Relaxed point defects in AgHg2AlS4 (I-42m)

Each is one defect in a periodic cell, named by the atoms that it adds and removes. Nearby atoms may have rearranged, and its site needn't be the most stable one. Unless it was free, the lattice is the bulk crystal's, which may come from another functional.

Na in place of one Al atom (Ag6Al5Hg12NaS24), relaxed in r2SCAN:
48
Lattice="2.9183 -8.7549 -5.5279 2.9183 8.7549 -5.5279 8.7549 -2.9183 5.5279" pbc="T T T"
Hg 5.63 2.829 -8.516
Hg 5.686 -2.769 -8.334
S 6.598 0.742 -7.236
S 10.243 -1.36 -6.968
S 5.147 -0.694 -6.925
S 4.486 4.394 -6.867
S 7.034 -4.269 -6.597
Al 11.506 -0.009 -5.672
Al 5.861 5.677 -5.61
Al 5.749 -5.761 -5.484
Ag 8.912 -2.886 -5.417
Ag 3.019 3.008 -5.289
Na 7.145 1.303 -4.584
S 12.832 -1.391 -4.496
S 4.453 7.015 -4.482
S 7.136 -7.139 -4.335
S 10.385 -4.553 -4.259
S 7.304 -1.353 -4.288
S 10.164 1.198 -4.309
S 7.045 4.307 -4.257
S 4.497 1.316 -4.205
S 4.471 -4.484 -4.148
Hg 5.802 -8.882 -3.082
Hg 5.838 -2.664 -2.86
Hg 8.703 5.754 -2.883
Hg 8.678 -5.802 -2.8
Hg 11.783 -3.048 -2.778
Hg 11.555 2.772 -2.804
Hg 3.026 0.036 -2.702
Hg 8.727 -0.507 -2.492
Hg 5.257 2.903 -2.533
S 7.446 1.6 -1.389
S 9.982 -7.46 -1.347
S 7.514 -4.129 -1.31
S 10.051 4.206 -1.303
S 4.274 -1.635 -1.174
S 1.565 1.606 -1.195
S 10.357 -1.665 -1.059
Ag 5.919 0.06 -0.094
Al 8.727 2.858 -0.053
Al 8.872 -2.96 0.05
Ag 11.258 -6.233 0.397
Ag 6.304 -5.367 0.43
S 7.441 -1.629 1.212
S 10.045 1.595 1.301
S 10.1 -4.287 1.394
Hg 8.741 -0.087 2.774
Ag 8.707 -2.962 5.431

Na in place of one Al atom (Ag6Al5Hg12NaS24, charge +2), loosely relaxed in r2SCAN:
48
Lattice="2.9183 -8.7549 -5.5279 2.9183 8.7549 -5.5279 8.7549 -2.9183 5.5279" pbc="T T T"
Hg 5.587 2.875 -8.461
Hg 5.659 -2.748 -8.381
S 6.566 0.721 -7.299
S 10.2 -1.345 -6.891
S 5.121 -0.699 -6.949
S 4.46 4.375 -6.772
S 7.039 -4.29 -6.628
Al 11.52 0.016 -5.648
Al 5.885 5.696 -5.596
Al 5.765 -5.771 -5.468
Ag 8.795 -2.877 -5.399
Ag 2.991 2.902 -5.261
Na 7.203 1.379 -4.732
S 12.866 -1.382 -4.503
S 4.457 7.052 -4.512
S 7.164 -7.151 -4.332
S 10.333 -4.561 -4.318
S 7.255 -1.292 -4.315
S 10.188 1.219 -4.268
S 4.527 1.251 -4.254
S 7.061 4.334 -4.226
S 4.476 -4.506 -4.13
Hg 5.818 -8.884 -3.085
Hg 11.793 -3.108 -2.876
Hg 5.867 -2.725 -2.893
Hg 11.615 2.802 -2.817
Hg 8.689 5.754 -2.766
Hg 8.693 -5.834 -2.74
Hg 3.015 0.065 -2.648
Hg 5.299 2.899 -2.598
Hg 8.755 -0.466 -2.514
S 7.421 1.552 -1.377
S 10.019 -7.462 -1.323
S 7.512 -4.124 -1.316
S 10.073 4.196 -1.267
S 4.299 -1.646 -1.215
S 1.56 1.623 -1.199
S 10.355 -1.689 -1.077
Ag 5.869 0.055 -0.055
Al 8.719 2.839 -0.064
Al 8.853 -2.955 0.063
Ag 11.295 -6.211 0.415
Ag 6.36 -5.303 0.503
S 7.391 -1.643 1.218
S 10.048 1.567 1.271
S 10.122 -4.265 1.394
Hg 8.706 -0.106 2.729
Ag 8.71 -2.935 5.435

Na in place of one Al atom (Ag6Al5Hg12NaS24, charge +1, atomic moments summing to 0.8 μB), relaxed in r2SCAN:
48
Lattice="2.9183 -8.7549 -5.5279 2.9183 8.7549 -5.5279 8.7549 -2.9183 5.5279" pbc="T T T"
Hg 5.636 2.843 -8.497
Hg 5.659 -2.739 -8.378
S 6.589 0.733 -7.247
S 10.217 -1.36 -6.918
S 5.137 -0.7 -6.932
S 4.485 4.379 -6.824
S 7.033 -4.277 -6.619
Al 11.512 -0.003 -5.652
Al 5.876 5.693 -5.607
Al 5.762 -5.77 -5.475
Ag 8.828 -2.886 -5.42
Ag 3.009 2.952 -5.302
Na 7.188 1.36 -4.637
S 12.854 -1.383 -4.492
S 4.462 7.036 -4.496
S 7.146 -7.15 -4.329
S 10.36 -4.55 -4.288
S 7.269 -1.32 -4.295
S 10.173 1.208 -4.287
S 4.479 -4.487 -4.15
S 4.515 1.283 -4.229
S 7.055 4.321 -4.248
Hg 5.802 -8.88 -3.07
Hg 5.861 -2.719 -2.852
Hg 8.685 -5.823 -2.786
Hg 11.799 -3.072 -2.827
Hg 11.576 2.776 -2.794
Hg 8.696 5.75 -2.828
Hg 2.999 0.042 -2.683
Hg 5.281 2.904 -2.565
Hg 8.747 -0.477 -2.502
S 7.436 1.581 -1.397
S 9.987 -7.46 -1.333
S 7.524 -4.13 -1.314
S 10.062 4.202 -1.285
S 4.285 -1.634 -1.207
S 1.57 1.619 -1.205
S 10.352 -1.683 -1.066
Ag 5.899 0.063 -0.077
Al 8.724 2.85 -0.061
Al 8.857 -2.956 0.069
Ag 11.271 -6.227 0.401
Ag 6.333 -5.338 0.457
S 7.413 -1.633 1.223
S 10.043 1.577 1.287
S 10.103 -4.285 1.396
Hg 8.715 -0.092 2.767
Ag 8.713 -2.945 5.429

Na in place of one Al atom (Ag12Al11Hg24NaS48, charge -2), relaxed in r2SCAN:
96
Lattice="-8.7549 -8.7549 -5.5279 8.7549 -8.7549 -5.5279 5.8366 -5.8366 11.0558" pbc="T T T"
S -1.587 -15.909 -9.749
Hg 0.134 -14.676 -8.314
S 4.559 -12.955 -6.857
S 1.625 -15.913 -6.83
S -1.291 -13.024 -6.829
Ag -3.022 -14.459 -5.59
Al 5.866 -11.657 -5.571
Ag -2.872 -8.833 -5.555
Na 0.01 -17.48 -5.527
Al -5.848 -11.655 -5.529
Al -0.001 -11.715 -5.52
Ag 2.83 -8.734 -5.504
Ag 3.073 -14.428 -5.413
S 7.203 -13.017 -4.371
S 4.492 -10.34 -4.361
S -4.456 -7.175 -4.392
S -1.332 -10.38 -4.267
S -7.17 -10.319 -4.29
S 1.587 -19.072 -4.216
S 4.516 -16.188 -4.217
S -1.571 -15.922 -4.192
S -4.543 -12.955 -4.241
S 1.307 -13.007 -4.213
S 1.286 -7.168 -4.237
Hg 2.855 -17.58 -2.753
Hg 5.867 -14.51 -2.832
Hg 2.969 -11.646 -2.819
Hg 8.699 -11.574 -2.773
Hg 5.936 -8.865 -2.758
Hg -5.905 -8.668 -2.785
Hg -2.973 -5.915 -2.789
Hg 2.948 -5.862 -2.755
Hg -0.064 -14.675 -2.721
Hg -2.886 -11.728 -2.695
Hg -0.024 -8.802 -2.729
S 7.438 -15.845 -1.262
S 4.203 -13.303 -1.281
S 7.198 -10.347 -1.286
S -4.238 -10.049 -1.302
S 4.272 -7.449 -1.291
S 1.601 -4.234 -1.275
S 1.585 -15.938 -1.229
S 1.618 -10.091 -1.241
S -1.594 -7.425 -1.24
S 4.28 -19.061 -1.133
S -1.567 -13.22 -1.138
Ag -5.681 -11.777 -0.081
Ag 5.849 -23.282 0.023
Al 2.933 -20.427 0.044
Ag 5.846 -17.372 0.001
Al 2.899 -14.597 0.013
Al 8.784 -14.536 0.004
Al -2.945 -8.749 0.01
Al 2.945 -8.741 0
Ag 0.058 -5.859 -0.03
Al -2.904 -14.577 0.063
Ag 5.692 -11.796 0.093
Ag 0.041 -11.623 0.061
S 7.439 -19.045 1.149
S 1.631 -7.391 1.248
S -1.558 -15.942 1.262
S 4.235 -15.889 1.292
S 10.086 -15.88 1.275
S -4.203 -13.272 1.35
S 1.599 -13.251 1.276
S 7.466 -13.23 1.296
S -1.594 -10.056 1.276
S 4.27 -10.035 1.296
Hg 8.717 -17.537 2.725
Hg 2.938 -17.546 2.779
Hg -0.017 -14.577 2.778
Hg 5.908 -14.585 2.757
Hg 11.615 -14.522 2.815
Hg 2.974 -11.654 2.759
Hg -2.96 -11.584 2.829
Hg 8.847 -11.561 2.782
Hg -0.006 -8.672 2.751
Hg 5.931 -8.663 2.803
Hg 2.981 -5.848 2.837
S 1.354 -10.292 4.225
S 1.331 -4.477 4.239
S 1.328 -16.187 4.261
S 7.165 -16.213 4.286
S -1.312 -12.967 4.267
S 4.514 -13.024 4.278
S 7.14 -10.371 4.284
S 10.326 -13.015 4.386
S 4.49 -7.157 4.389
Al 5.81 -11.682 5.546
Al 0.047 -11.63 5.483
Ag 8.734 -8.785 5.497
Ag 2.884 -8.766 5.582
S 4.493 -10.35 6.798
S 10.327 -10.329 6.782
Hg 5.81 -8.739 8.297
S 4.279 -7.372 9.806

Na in place of one Al atom (Ag12Al11Hg24NaS48, charge -1, atomic moments summing to 0.7 μB), relaxed in r2SCAN:
96
Lattice="-8.7549 -8.7549 -5.5279 8.7549 -8.7549 -5.5279 5.8366 -5.8366 11.0558" pbc="T T T"
Ag -0.007 -17.451 -11.018
S -1.593 -15.907 -9.732
Hg 0.132 -14.64 -8.335
S 1.625 -15.903 -6.86
S -1.292 -13.028 -6.823
S 4.55 -12.954 -6.846
Ag -3.014 -14.48 -5.581
Al 5.862 -11.641 -5.571
Ag -2.861 -8.831 -5.556
Na 0.044 -17.469 -5.546
Al -0.004 -11.707 -5.522
Al -5.858 -11.647 -5.532
Ag 2.842 -8.749 -5.523
Ag 3.049 -14.456 -5.429
S 7.19 -13.019 -4.371
S -4.453 -7.174 -4.399
S -4.54 -12.951 -4.255
S -1.334 -10.384 -4.262
S -7.18 -10.318 -4.279
S 4.479 -10.34 -4.347
S 1.295 -7.17 -4.255
S 1.567 -19.072 -4.192
S 4.498 -16.183 -4.228
S -1.557 -15.936 -4.202
S 1.312 -13.013 -4.227
Hg 5.846 -14.507 -2.831
Hg 2.952 -11.659 -2.799
Hg 8.701 -11.622 -2.774
Hg -5.886 -8.67 -2.801
Hg -2.978 -5.895 -2.797
Hg 2.928 -5.842 -2.77
Hg 2.864 -17.586 -2.74
Hg -0.081 -14.655 -2.722
Hg -2.9 -11.721 -2.695
Hg 5.884 -8.852 -2.748
Hg -0.029 -8.786 -2.745
S 7.427 -15.845 -1.272
S 4.214 -13.286 -1.26
S 7.217 -10.321 -1.311
S -4.256 -10.054 -1.294
S -1.605 -7.424 -1.252
S 4.261 -7.43 -1.285
S 1.59 -4.234 -1.269
S 1.588 -15.926 -1.248
S 1.605 -10.089 -1.247
S 4.287 -19.066 -1.142
S -1.574 -13.215 -1.144
Ag -5.722 -11.759 -0.065
Al 2.937 -20.422 0.049
Ag 5.845 -17.381 -0.002
Al -2.915 -14.582 0.05
Al 2.895 -14.596 0.017
Al 8.777 -14.544 -0.002
Al -2.951 -8.746 0
Al 2.937 -8.743 -0.005
Ag 0.038 -5.861 -0.036
Ag 5.742 -11.766 0.075
Ag 0.027 -11.615 0.058
S 7.443 -19.033 1.138
S 1.568 -19.076 1.248
S -1.564 -15.942 1.246
S 1.62 -7.394 1.24
S 4.227 -15.904 1.288
S 10.074 -15.883 1.273
S -4.218 -13.268 1.329
S 1.59 -13.247 1.271
S 7.454 -13.235 1.291
S -1.605 -10.051 1.271
S 4.276 -10.039 1.273
Hg 8.713 -17.543 2.731
Hg 5.878 -14.586 2.749
Hg 2.964 -11.65 2.748
Hg -0.012 -8.677 2.749
Hg 2.917 -17.549 2.793
Hg -0.032 -14.58 2.772
Hg 11.617 -14.53 2.805
Hg -2.956 -11.604 2.816
Hg 8.828 -11.592 2.796
Hg 5.919 -8.662 2.792
Hg 2.99 -5.852 2.805
S 1.354 -10.293 4.219
S 1.337 -4.49 4.235
S 1.322 -16.177 4.263
S 7.158 -16.204 4.277
S -1.324 -12.976 4.272
S 4.509 -13.016 4.265
S 7.139 -10.361 4.277
S 10.335 -13.016 4.384
S 4.482 -7.161 4.372
Al 5.811 -11.677 5.538
Al 0.046 -11.635 5.471
Ag 8.743 -8.774 5.48
Ag 2.877 -8.757 5.583
S 4.491 -10.346 6.789
Hg 5.814 -8.738 8.285
S 4.279 -7.369 9.803
